Relaxed structures: P21/c La2SiO5(100) on P21/c TaON(100)

1 cell of La2SiO5(100) on 2 of TaON(100), with [010] along [011]; the film is strained by +3.2% and −4.1% in the plane and +0.7% along its normal. The learned potential PET-MAD placed the film on the substrate, for up to three pairs of terminations. DFT then relaxed up to 6 Å on each side of the interface, with the rest of the substrate held and the rest of the film rigid, and the same atoms of each slab alone.

The interface (24 La, 32 N, 92 O, 12 Si and 32 Ta atoms), relaxed in r2SCAN+rVV10:
192
Lattice="5.0313 5.1739 0 -5.0313 5.1739 0 0 0 60.48" pbc="T T F"
O 1.349 2.797 7.622
O -3.862 5.383 7.623
O 1.169 5.383 7.623
O 1.348 7.971 7.622
Ta 0.358 3.987 8.768
Ta -2.874 6.575 8.765
Ta 2.157 6.575 8.765
Ta 0.358 9.161 8.768
N -1.252 2.757 9.358
N -1.264 5.346 9.355
N 3.767 5.346 9.355
N -1.252 7.931 9.358
N 1.22 2.645 10.111
N -3.737 5.233 10.11
N 1.295 5.233 10.11
N 1.22 7.819 10.111
Ta -0.277 1.399 10.725
Ta -2.238 3.986 10.723
Ta 2.793 3.986 10.723
Ta -0.277 6.573 10.725
O -0.88 4.875 11.849
O 4.152 4.875 11.849
O -1.636 2.288 11.85
O -1.636 7.462 11.85
O 0.858 1.373 12.503
O -3.372 3.96 12.502
O 1.659 3.96 12.502
O 0.857 6.547 12.503
Ta 0.225 4.829 13.607
Ta -2.74 7.416 13.607
Ta 2.291 7.416 13.607
Ta 0.225 10.003 13.607
N -1.226 3.582 14.338
N -1.29 6.169 14.338
N 3.742 6.169 14.338
N -1.226 8.756 14.338
N 1.226 3.473 14.897
N -3.742 6.06 14.897
N 1.29 6.06 14.897
N 1.226 8.647 14.897
Ta -0.225 2.226 15.629
Ta -2.291 4.813 15.629
Ta 2.74 4.813 15.629
Ta -0.225 7.4 15.629
O -1.652 3.083 16.753
O -0.864 5.67 16.753
O 4.168 5.67 16.753
O -1.652 8.257 16.753
O 0.864 2.208 17.371
O -3.379 4.795 17.371
O 1.652 4.795 17.371
O 0.864 7.382 17.371
Ta 0.225 0.478 18.495
Ta -2.74 3.065 18.495
Ta 2.291 3.065 18.495
Ta 0.225 5.652 18.495
N -1.29 1.818 19.226
N -1.226 4.405 19.226
N 3.805 4.405 19.226
N -1.29 6.992 19.226
N 1.29 1.709 19.785
N -3.805 4.296 19.785
N 1.226 4.296 19.785
N 1.29 6.883 19.785
Ta -0.225 3.049 20.517
Ta -2.291 5.636 20.517
Ta 2.74 5.636 20.517
Ta -0.225 8.223 20.517
O -0.85 1.319 21.621
O -1.653 3.912 21.632
O 3.358 3.893 21.628
O -0.864 6.495 21.643
O 0.886 3.014 22.253
O -3.369 5.612 22.261
O 1.622 5.613 22.282
O 0.839 8.218 22.286
Ta 0.299 1.317 23.383
Ta -2.755 3.908 23.379
Ta 2.255 3.873 23.389
Ta 0.211 6.47 23.408
N -1.278 2.639 23.986
N 3.825 5.22 23.955
N -1.237 5.233 24.082
N -1.34 7.801 24.105
N 1.25 2.562 24.735
N -3.775 5.15 24.74
N 1.307 7.718 24.713
N 1.243 5.133 24.768
Ta -0.35 3.924 25.331
Ta 2.851 6.441 25.257
Ta -0.266 9.079 25.267
Ta -2.253 6.57 25.683
O 3.668 4.989 26.443
O -1.212 2.409 26.458
O -0.803 7.616 26.536
O -1.446 4.934 26.564
O -3.237 6.96 27.37
O -4.031 4.718 28.469
O 1.599 4.95 28.52
La -2.264 3.145 28.573
La 3.661 3.768 28.624
Si 1.056 1.154 28.75
O -0.518 1.506 29.048
O -1.064 4.964 29.316
O 0.42 7.247 29.289
Si 0.423 5.599 29.402
O -3.234 6.895 30.122
O -2.228 2.912 30.898
O 4.027 4.193 30.867
O 0.716 5.38 31.027
La -0.595 1.276 31.545
La 0.679 7.74 31.775
La -1.546 4.917 31.9
La 2.112 3.614 32.054
O -0.065 3.226 32.842
O -3.99 4.764 32.848
O -1.347 7.135 32.834
O 2.454 6.106 32.911
O -1.951 4.775 34.431
O 2.429 4.061 34.458
Si -3.599 4.841 34.455
Si 2.264 5.706 34.476
O 1.115 1.172 35.018
O 0.751 5.942 35.041
La -0.014 3.524 35.278
La -1.469 7.171 35.265
O 3.283 6.506 35.436
O 0.741 8.915 35.401
O 1.703 2.724 37.076
O -0.79 5.49 37.11
La -0.032 0.536 37.235
La 1.42 7.237 37.248
O -1.162 2.885 37.495
O -0.796 8.465 37.472
Si 2.721 3.526 38.036
Si -1.479 4.39 38.057
O -3.127 4.458 38.082
O 2.554 5.17 38.054
O 2.614 3.118 39.625
O -1.076 4.531 39.643
O -0.036 0.781 39.653
O 1.22 7.222 39.656
La -3.474 4.286 40.543
La 2.808 5.571 40.523
La 0.522 2.76 40.825
La -0.728 6.649 40.844
O -1.875 2.516 41.722
O 0.858 5 41.709
O -2.915 6.269 41.715
O -0.534 9.102 41.741
O 0.175 2.59 43.285
Si -1.474 2.655 43.309
O -0.477 7.049 43.312
Si -0.642 8.694 43.33
O 2.876 3.756 43.895
O -1.791 4.16 43.872
La 0.657 4.985 44.119
La -2.92 6.513 44.132
O 2.867 6.729 44.255
O 0.377 9.495 44.29
O -1.203 5.713 45.93
O 1.335 3.305 45.963
La -2.938 3.524 46.088
La 3.546 5.051 46.101
O -4.068 5.873 46.349
O 1.33 6.28 46.325
Si 0.646 2.205 46.911
O -1.002 2.272 46.936
Si -0.184 6.514 46.89
O -0.351 8.158 46.908
O 1.048 2.349 48.488
O -2.949 3.772 48.498
O 3.311 5.02 48.502
O -0.333 6.103 48.464
La -1.421 2.045 49.384
La -0.075 8.604 49.362
La 1.35 4.467 49.709
La -2.421 5.766 49.707
O 0.264 0.508 50.572
O -0.837 4.018 50.558
O 1.415 6.833 50.566
O -1.992 7.99 50.57
O 1.626 4.825 52.183
O -2.763 5.475 52.179
Si -4.406 5.732 52.213
Si 1.387 6.474 52.208
O 0.561 2.095 52.783
La -0.956 3.962 52.817
O -0.127 6.564 52.815
La -1.928 8.115 52.824
O 2.532 7.39 52.858
O -0.253 9.753 52.895

The strained slab of P21/c La2SiO5(100) alone (24 La, 60 O and 12 Si atoms), relaxed in r2SCAN+rVV10:
96
Lattice="5.0313 5.1739 0 -5.0313 5.1739 0 0 0 38.4" pbc="T T F"
O 2.335 2.483 6.965
O -0.473 4.838 7.001
La -2.016 3.108 7.084
La 3.989 4.118 7.074
O -3.533 4.971 7.082
O 2.188 5.669 7.054
O -0.203 1.597 7.682
Si 0.667 5.756 7.661
Si -3.587 6.513 7.655
O 0.437 7.413 7.678
O -2.13 3.039 9.339
O 4.063 4.245 9.328
O 0.64 5.403 9.303
O -3.229 6.563 9.296
La -0.552 1.302 10.162
La 0.707 7.776 10.162
La 2.138 3.648 10.527
La -1.562 5.02 10.504
O -0.026 3.293 11.376
O -4.014 4.723 11.388
O 2.391 6.136 11.413
O -1.249 7.224 11.371
O -1.969 4.797 12.95
O 2.412 4.083 12.976
Si -3.617 4.862 12.974
Si 2.246 5.728 12.994
O 1.097 1.194 13.536
O 0.733 5.963 13.56
La -0.032 3.546 13.796
La -1.487 7.193 13.783
O 0.724 8.937 13.92
O 3.265 6.528 13.955
O 1.686 2.746 15.595
O -0.808 5.512 15.628
La -0.05 0.557 15.753
La 1.403 7.258 15.766
O -1.179 2.906 16.013
O -0.814 8.487 15.99
Si 2.704 3.547 16.555
Si -1.497 4.412 16.576
O -3.145 4.479 16.6
O 2.537 5.192 16.572
O 2.596 3.139 18.143
O -0.054 0.803 18.171
O -1.094 4.553 18.162
O 1.202 7.244 18.174
La 2.791 5.593 19.041
La -3.492 4.308 19.061
La 0.504 2.782 19.343
La -0.746 6.67 19.363
O -1.893 2.538 20.241
O 0.84 5.022 20.227
O -2.933 6.29 20.233
O -0.552 9.124 20.259
O 0.157 2.611 21.803
Si -1.491 2.677 21.827
O -0.494 7.071 21.83
Si -0.66 8.716 21.848
O 2.858 3.778 22.413
O -1.809 4.182 22.39
La 0.639 5.007 22.637
La -2.938 6.534 22.65
O 2.849 6.751 22.773
O 0.359 9.516 22.809
O -1.22 5.734 24.448
O 1.317 3.326 24.482
La -2.955 3.546 24.607
La 3.528 5.073 24.62
O 1.312 6.301 24.844
O -4.085 5.895 24.867
Si 0.628 2.226 25.43
Si -0.202 6.536 25.409
O -0.369 8.18 25.426
O -1.019 2.294 25.454
O 1.03 2.371 27.007
O -2.966 3.794 27.016
O 3.294 5.041 27.02
O -0.351 6.124 26.983
La -1.438 2.067 27.902
La -0.093 8.626 27.88
La 1.332 4.488 28.227
La -2.438 5.788 28.225
O 0.246 0.53 29.09
O -0.854 4.04 29.076
O 1.397 6.855 29.085
O -2.01 8.012 29.088
O 1.608 4.846 30.701
O -2.781 5.497 30.697
Si -4.424 5.753 30.731
Si 1.369 6.496 30.727
O 0.543 2.117 31.302
La -0.974 3.984 31.336
O -0.145 6.586 31.333
La -1.946 8.137 31.343
O 2.514 7.411 31.377
O -0.271 9.775 31.413
